Relaxed structures from a DFT study of gaseous Zn(SiH3)2; name: bis(silyl)zinc

They can include metastable forms and fragments. An ion may have rearranged or come apart. Learned potentials proposed many of the starting structures.

The neutral form of Zn(SiH3)2 (6 H, 2 Si and 1 Zn atoms, singlet), relaxed in ωB97X-D3(BJ):
9
pbc="F F F"
Zn 0 0 0
Si -0.189 -2.326 -0.457
H -0.987 -3.035 0.582
H 1.141 -2.994 -0.509
H -0.854 -2.586 -1.764
Si 0.189 2.326 0.457
H -1.098 3.043 0.241
H 1.201 2.985 -0.415
H 0.598 2.587 1.865

The cation of Zn(SiH3)2 (6 H, 2 Si and 1 Zn atoms, charge +1, doublet), relaxed in ωB97X-D3(BJ):
9
pbc="F F F"
Zn 0.001 -0.001 0.001
Si -0.194 -2.446 -0.471
H -1.035 -2.92 0.644
H 1.211 -2.89 -0.439
H -0.834 -2.464 -1.799
Si 0.194 2.447 0.471
H -1.182 2.924 0.244
H 1.19 2.884 -0.524
H 0.649 2.466 1.874

The anion of Zn(SiH3)2 (6 H, 2 Si and 1 Zn atoms, charge -1, doublet), relaxed in ωB97X-D3(BJ):
9
pbc="F F F"
Zn -0.016 0.952 0.405
Si -2.069 -0.309 0.738
H -2.247 -1.703 0.177
H -3.298 0.389 0.219
H -2.41 -0.518 2.191
Si 2.068 0.375 -0.711
H 2.401 1.289 -1.861
H 2.288 -0.989 -1.327
H 3.282 0.513 0.169
